Relaxed structures: Fm-3m CeO2(111) on Fd-3m Ge(111)

1 cell of CeO2(111) on 1 of Ge(111), with [1-10] along [10-1]; the film is strained by +4.3% and +4.3% in the plane and −4.4% along its normal. The learned potential PET-MAD placed the film on the substrate, for up to three pairs of terminations. DFT then relaxed up to 6 Å on each side of the interface, with the rest of the substrate held and the rest of the film rigid, and the same atoms of each slab alone.

The strained slab of Fm-3m CeO2(111) alone (6 Ce and 12 O atoms), relaxed in r2SCAN+rVV10:
18
Lattice="4.0008 0 0 -2.0004 3.4648 0 0 0 30.24" pbc="T T F"
O -0.013 2.317 7.009
Ce 1.99 1.163 7.671
O 3.989 0.008 8.415
O 1.989 1.163 9.875
Ce 3.989 0.008 10.634
O -0.012 2.318 11.369
O 3.989 0.008 12.89
Ce -0.012 2.318 13.623
O 1.989 1.163 14.358
O -0.012 2.318 15.882
Ce 1.989 1.163 16.615
O 3.989 0.008 17.35
O 1.989 1.162 18.87
Ce 3.986 0.01 19.598
O -0.009 2.317 20.343
O 3.991 0.009 21.791
Ce -0.01 2.315 22.553
O 1.993 1.164 23.191
